Relaxed structures from a DFT study of the step C2H2(g) → C2H2* (at the two atoms of one dimer (bare Si and bare Si)) on otherwise H-covered Si(001)-2×1

They can include metastable forms, forms that only their symmetry keeps from distorting, and reference structures, such as a clean host or a free molecule. Many lattices were held, and may come from another functional. Learned potentials proposed many of the starting structures, and made any amorphous part.

A slab (2 C, 48 H and 112 Si atoms), relaxed in r2SCAN+rVV10 with the first 64 atoms held:
162
Lattice="15.3748 0 0 0 15.3748 0 0 0 22" pbc="T T F"
H 1.922 0.789 4.75
H 5.766 0.789 4.75
H 9.609 0.789 4.75
H 13.453 0.789 4.75
H 1.922 3.055 4.75
H 5.766 3.055 4.75
H 9.609 3.055 4.75
H 13.453 3.055 4.75
H 1.922 4.633 4.75
H 5.766 4.633 4.75
H 9.609 4.633 4.75
H 13.453 4.633 4.75
H 1.922 6.899 4.75
H 5.766 6.899 4.75
H 9.609 6.899 4.75
H 13.453 6.899 4.75
H 1.922 8.476 4.75
H 5.766 8.476 4.75
H 9.609 8.476 4.75
H 13.453 8.476 4.75
H 1.922 10.742 4.75
H 5.766 10.742 4.75
H 9.609 10.742 4.75
H 13.453 10.742 4.75
H 1.922 12.32 4.75
H 5.766 12.32 4.75
H 9.609 12.32 4.75
H 13.453 12.32 4.75
H 1.922 14.586 4.75
H 5.766 14.586 4.75
H 9.609 14.586 4.75
H 13.453 14.586 4.75
Si 1.922 1.922 5.718
Si 5.766 1.922 5.718
Si 9.609 1.922 5.718
Si 13.453 1.922 5.718
Si 1.922 5.766 5.718
Si 5.766 5.766 5.718
Si 9.609 5.766 5.718
Si 13.453 5.766 5.718
Si 1.922 9.609 5.718
Si 5.766 9.609 5.718
Si 9.609 9.609 5.718
Si 13.453 9.609 5.718
Si 1.922 13.453 5.718
Si 5.766 13.453 5.718
Si 9.609 13.453 5.718
Si 13.453 13.453 5.718
Si 0 1.922 7.077
Si 3.844 1.922 7.077
Si 7.687 1.922 7.077
Si 11.531 1.922 7.077
Si 0 5.766 7.077
Si 3.844 5.766 7.077
Si 7.687 5.766 7.077
Si 11.531 5.766 7.077
Si 0 9.609 7.077
Si 3.844 9.609 7.077
Si 7.687 9.609 7.077
Si 11.531 9.609 7.077
Si 0 13.453 7.077
Si 3.844 13.453 7.077
Si 7.687 13.453 7.077
Si 11.531 13.453 7.077
Si 3.877 0 8.433
Si 7.655 0 8.433
Si 11.563 0 8.433
Si 15.341 0 8.433
Si 3.875 3.842 8.43
Si 7.655 3.843 8.432
Si 11.564 3.843 8.432
Si 15.344 3.842 8.43
Si 3.878 7.687 8.434
Si 7.66 7.687 8.44
Si 11.558 7.687 8.44
Si 15.34 7.687 8.434
Si 3.875 11.533 8.43
Si 7.655 11.531 8.431
Si 11.564 11.531 8.432
Si 15.344 11.533 8.43
Si 1.922 0 9.705
Si 9.609 0 9.707
Si 1.922 3.842 9.704
Si 9.609 3.848 9.705
Si 1.922 7.687 9.704
Si 9.609 7.687 9.73
Si 1.922 11.532 9.704
Si 9.609 11.526 9.705
Si 5.766 0 9.874
Si 13.452 0 9.874
Si 5.762 3.839 9.866
Si 13.457 3.839 9.866
Si 5.767 7.687 9.876
Si 13.452 7.687 9.876
Si 5.762 11.536 9.866
Si 13.457 11.536 9.866
Si 1.922 1.922 11.019
Si 9.609 1.925 11.017
Si 1.922 5.765 11.017
Si 9.609 5.757 11.042
Si 1.922 9.61 11.017
Si 9.609 9.618 11.042
Si 9.609 13.45 11.016
Si 1.922 13.453 11.019
Si 5.766 1.922 11.274
Si 13.453 1.922 11.274
Si 5.756 5.755 11.266
Si 13.462 5.755 11.266
Si 5.756 9.62 11.266
Si 13.463 9.62 11.266
Si 5.766 13.453 11.274
Si 13.453 13.453 11.274
Si 0.109 1.921 12.512
Si 3.734 1.921 12.512
Si 7.798 1.922 12.511
Si 11.42 1.922 12.511
Si 7.768 5.739 12.522
Si 11.45 5.739 12.522
Si 0.112 5.763 12.509
Si 3.731 5.763 12.509
Si 0.112 9.612 12.509
Si 3.731 9.612 12.509
Si 7.768 9.636 12.521
Si 11.451 9.636 12.521
Si 0.109 13.453 12.512
Si 3.734 13.453 12.512
Si 7.798 13.453 12.511
Si 11.42 13.453 12.511
Si 8.429 7.687 13.639
Si 10.79 7.688 13.639
Si 0.718 0 13.729
Si 3.126 0 13.729
Si 8.406 0 13.726
Si 10.813 0 13.726
Si 0.719 3.843 13.729
Si 3.125 3.843 13.729
Si 8.406 3.833 13.745
Si 10.813 3.833 13.744
Si 0.718 7.687 13.724
Si 3.126 7.687 13.724
Si 0.719 11.532 13.729
Si 3.125 11.532 13.729
Si 8.406 11.542 13.744
Si 10.813 11.542 13.744
H 0.184 0 15.123
H 3.659 0 15.123
H 7.871 0 15.12
H 11.347 0 15.12
H 0.183 3.844 15.123
H 3.661 3.845 15.123
H 7.873 3.821 15.139
H 11.346 3.822 15.139
H 0.185 7.687 15.119
H 3.659 7.688 15.119
H 0.183 11.53 15.123
H 3.661 11.53 15.123
H 7.873 11.552 15.139
H 11.346 11.553 15.139
C 8.933 7.688 15.468
C 10.286 7.688 15.468
H 8.332 7.687 16.379
H 10.886 7.688 16.379

A slab (2 C, 48 H and 112 Si atoms), relaxed in rev-vdW-DF2 with the first 64 atoms held:
162
Lattice="15.3748 0 0 0 15.3748 0 0 0 22" pbc="T T F"
H 1.922 0.789 4.75
H 5.766 0.789 4.75
H 9.609 0.789 4.75
H 13.453 0.789 4.75
H 1.922 3.055 4.75
H 5.766 3.055 4.75
H 9.609 3.055 4.75
H 13.453 3.055 4.75
H 1.922 4.633 4.75
H 5.766 4.633 4.75
H 9.609 4.633 4.75
H 13.453 4.633 4.75
H 1.922 6.899 4.75
H 5.766 6.899 4.75
H 9.609 6.899 4.75
H 13.453 6.899 4.75
H 1.922 8.476 4.75
H 5.766 8.476 4.75
H 9.609 8.476 4.75
H 13.453 8.476 4.75
H 1.922 10.742 4.75
H 5.766 10.742 4.75
H 9.609 10.742 4.75
H 13.453 10.742 4.75
H 1.922 12.32 4.75
H 5.766 12.32 4.75
H 9.609 12.32 4.75
H 13.453 12.32 4.75
H 1.922 14.586 4.75
H 5.766 14.586 4.75
H 9.609 14.586 4.75
H 13.453 14.586 4.75
Si 1.922 1.922 5.718
Si 5.766 1.922 5.718
Si 9.609 1.922 5.718
Si 13.453 1.922 5.718
Si 1.922 5.766 5.718
Si 5.766 5.766 5.718
Si 9.609 5.766 5.718
Si 13.453 5.766 5.718
Si 1.922 9.609 5.718
Si 5.766 9.609 5.718
Si 9.609 9.609 5.718
Si 13.453 9.609 5.718
Si 1.922 13.453 5.718
Si 5.766 13.453 5.718
Si 9.609 13.453 5.718
Si 13.453 13.453 5.718
Si 0 1.922 7.077
Si 3.844 1.922 7.077
Si 7.687 1.922 7.077
Si 11.531 1.922 7.077
Si 0 5.766 7.077
Si 3.844 5.766 7.077
Si 7.687 5.766 7.077
Si 11.531 5.766 7.077
Si 0 9.609 7.077
Si 3.844 9.609 7.077
Si 7.687 9.609 7.077
Si 11.531 9.609 7.077
Si 0 13.453 7.077
Si 3.844 13.453 7.077
Si 7.687 13.453 7.077
Si 11.531 13.453 7.077
Si 3.877 0 8.444
Si 7.655 0 8.444
Si 11.563 0 8.444
Si 15.341 0 8.444
Si 3.874 3.842 8.441
Si 7.655 3.844 8.442
Si 11.563 3.843 8.442
Si 15.344 3.842 8.441
Si 3.879 7.687 8.445
Si 15.34 7.687 8.445
Si 3.874 11.533 8.441
Si 7.655 11.531 8.442
Si 11.563 11.531 8.443
Si 15.344 11.533 8.441
Si 7.663 7.687 8.453
Si 11.556 7.687 8.453
Si 1.922 0 9.727
Si 9.609 0 9.729
Si 1.922 3.843 9.726
Si 9.609 3.85 9.726
Si 1.922 7.687 9.725
Si 1.922 11.532 9.726
Si 9.609 11.524 9.727
Si 9.609 7.687 9.759
Si 5.766 0 9.893
Si 13.452 0 9.893
Si 5.762 3.838 9.884
Si 13.457 3.839 9.884
Si 5.768 7.687 9.895
Si 13.45 7.687 9.896
Si 5.762 11.536 9.884
Si 13.457 11.536 9.884
Si 9.609 1.926 11.048
Si 1.922 5.765 11.049
Si 1.922 9.61 11.05
Si 9.609 13.449 11.048
Si 1.922 1.922 11.052
Si 9.609 5.755 11.081
Si 9.609 9.619 11.081
Si 1.922 13.453 11.053
Si 5.766 1.922 11.3
Si 13.452 1.922 11.301
Si 5.756 5.754 11.293
Si 13.462 5.754 11.293
Si 5.756 9.621 11.293
Si 13.463 9.621 11.293
Si 5.766 13.452 11.301
Si 13.453 13.452 11.301
Si 0.11 5.763 12.55
Si 3.734 5.763 12.55
Si 0.11 9.612 12.55
Si 3.734 9.612 12.55
Si 0.106 1.921 12.552
Si 3.737 1.921 12.552
Si 7.796 1.922 12.551
Si 11.422 1.922 12.551
Si 7.763 5.736 12.565
Si 11.455 5.736 12.565
Si 7.763 9.638 12.566
Si 11.455 9.638 12.565
Si 0.107 13.453 12.552
Si 3.737 13.453 12.552
Si 7.796 13.453 12.551
Si 11.422 13.453 12.551
Si 8.422 7.687 13.69
Si 10.797 7.687 13.69
Si 0.713 0 13.783
Si 3.13 0 13.783
Si 8.401 0 13.778
Si 10.817 0 13.778
Si 0.714 3.843 13.783
Si 3.13 3.843 13.783
Si 8.401 3.831 13.8
Si 10.817 3.831 13.8
Si 0.713 7.687 13.777
Si 3.131 7.687 13.777
Si 0.714 11.532 13.783
Si 3.13 11.532 13.783
Si 8.401 11.544 13.8
Si 10.817 11.544 13.8
H 0.168 0 15.186
H 3.676 0.001 15.186
H 7.855 0 15.181
H 11.364 0 15.181
H 0.167 3.844 15.185
H 3.677 3.845 15.185
H 7.857 3.817 15.203
H 11.361 3.818 15.203
H 0.17 7.687 15.182
H 3.674 7.688 15.182
H 0.167 11.53 15.185
H 3.677 11.53 15.185
H 7.857 11.557 15.204
H 11.361 11.558 15.204
C 8.93 7.685 15.529
C 10.288 7.685 15.529
H 8.321 7.683 16.444
H 10.897 7.683 16.444

A slab (2 C, 48 H and 112 Si atoms), relaxed in PBEsol with the first 64 atoms held:
162
Lattice="15.3748 0 0 0 15.3748 0 0 0 22" pbc="T T F"
H 1.922 0.789 4.75
H 5.766 0.789 4.75
H 9.609 0.789 4.75
H 13.453 0.789 4.75
H 1.922 3.055 4.75
H 5.766 3.055 4.75
H 9.609 3.055 4.75
H 13.453 3.055 4.75
H 1.922 4.633 4.75
H 5.766 4.633 4.75
H 9.609 4.633 4.75
H 13.453 4.633 4.75
H 1.922 6.899 4.75
H 5.766 6.899 4.75
H 9.609 6.899 4.75
H 13.453 6.899 4.75
H 1.922 8.476 4.75
H 5.766 8.476 4.75
H 9.609 8.476 4.75
H 13.453 8.476 4.75
H 1.922 10.742 4.75
H 5.766 10.742 4.75
H 9.609 10.742 4.75
H 13.453 10.742 4.75
H 1.922 12.32 4.75
H 5.766 12.32 4.75
H 9.609 12.32 4.75
H 13.453 12.32 4.75
H 1.922 14.586 4.75
H 5.766 14.586 4.75
H 9.609 14.586 4.75
H 13.453 14.586 4.75
Si 1.922 1.922 5.718
Si 5.766 1.922 5.718
Si 9.609 1.922 5.718
Si 13.453 1.922 5.718
Si 1.922 5.766 5.718
Si 5.766 5.766 5.718
Si 9.609 5.766 5.718
Si 13.453 5.766 5.718
Si 1.922 9.609 5.718
Si 5.766 9.609 5.718
Si 9.609 9.609 5.718
Si 13.453 9.609 5.718
Si 1.922 13.453 5.718
Si 5.766 13.453 5.718
Si 9.609 13.453 5.718
Si 13.453 13.453 5.718
Si 0 1.922 7.077
Si 3.844 1.922 7.077
Si 7.687 1.922 7.077
Si 11.531 1.922 7.077
Si 0 5.766 7.077
Si 3.844 5.766 7.077
Si 7.687 5.766 7.077
Si 11.531 5.766 7.077
Si 0 9.609 7.077
Si 3.844 9.609 7.077
Si 7.687 9.609 7.077
Si 11.531 9.609 7.077
Si 0 13.453 7.077
Si 3.844 13.453 7.077
Si 7.687 13.453 7.077
Si 11.531 13.453 7.077
Si 3.879 0 8.433
Si 7.653 0 8.433
Si 11.565 0 8.433
Si 15.34 0 8.433
Si 3.876 3.842 8.429
Si 7.653 3.844 8.432
Si 11.565 3.843 8.432
Si 15.342 3.842 8.429
Si 3.88 7.687 8.434
Si 7.66 7.687 8.441
Si 11.559 7.687 8.441
Si 15.339 7.687 8.434
Si 3.876 11.533 8.429
Si 7.653 11.531 8.432
Si 11.565 11.531 8.432
Si 15.342 11.533 8.429
Si 1.922 0 9.705
Si 9.609 0 9.705
Si 1.922 3.842 9.704
Si 9.609 3.851 9.705
Si 1.922 7.687 9.704
Si 9.609 7.687 9.733
Si 1.922 11.532 9.704
Si 9.609 11.524 9.705
Si 5.766 0 9.875
Si 13.453 0 9.875
Si 5.762 3.838 9.867
Si 13.457 3.838 9.867
Si 5.767 7.687 9.877
Si 13.451 7.687 9.877
Si 5.762 11.536 9.867
Si 13.457 11.536 9.867
Si 1.922 1.922 11.021
Si 9.609 1.926 11.016
Si 1.922 5.765 11.018
Si 9.609 5.758 11.048
Si 1.922 9.61 11.018
Si 9.609 9.617 11.049
Si 9.609 13.449 11.016
Si 1.922 13.453 11.021
Si 5.766 1.922 11.273
Si 13.453 1.922 11.273
Si 5.755 5.754 11.264
Si 13.464 5.754 11.264
Si 5.755 9.621 11.264
Si 13.464 9.62 11.264
Si 5.766 13.453 11.273
Si 13.453 13.453 11.273
Si 0.108 1.921 12.51
Si 3.736 1.921 12.51
Si 7.797 1.921 12.508
Si 11.421 1.921 12.508
Si 7.764 5.737 12.521
Si 11.454 5.737 12.521
Si 0.111 5.762 12.508
Si 3.732 5.763 12.508
Si 0.111 9.612 12.508
Si 3.733 9.612 12.508
Si 7.765 9.638 12.521
Si 11.454 9.638 12.521
Si 0.108 13.453 12.51
Si 3.736 13.453 12.51
Si 7.797 13.454 12.508
Si 11.421 13.454 12.508
Si 8.428 7.687 13.634
Si 10.79 7.688 13.634
Si 0.722 0 13.724
Si 3.122 0 13.724
Si 8.41 0 13.72
Si 10.809 0 13.72
Si 0.722 3.842 13.724
Si 3.121 3.842 13.724
Si 8.41 3.831 13.739
Si 10.809 3.831 13.738
Si 0.722 7.687 13.719
Si 3.122 7.687 13.719
Si 0.722 11.532 13.724
Si 3.121 11.533 13.724
Si 8.41 11.544 13.739
Si 10.809 11.544 13.739
H 0.19 -0.001 15.133
H 3.654 0 15.133
H 7.876 -0.001 15.129
H 11.343 0 15.129
H 0.188 3.844 15.133
H 3.656 3.844 15.133
H 7.878 3.817 15.148
H 11.341 3.818 15.148
H 0.191 7.687 15.129
H 3.652 7.688 15.129
H 0.188 11.53 15.133
H 3.655 11.531 15.133
H 7.878 11.557 15.148
H 11.341 11.557 15.148
C 8.931 7.687 15.467
C 10.287 7.687 15.468
H 8.32 7.687 16.382
H 10.898 7.687 16.383
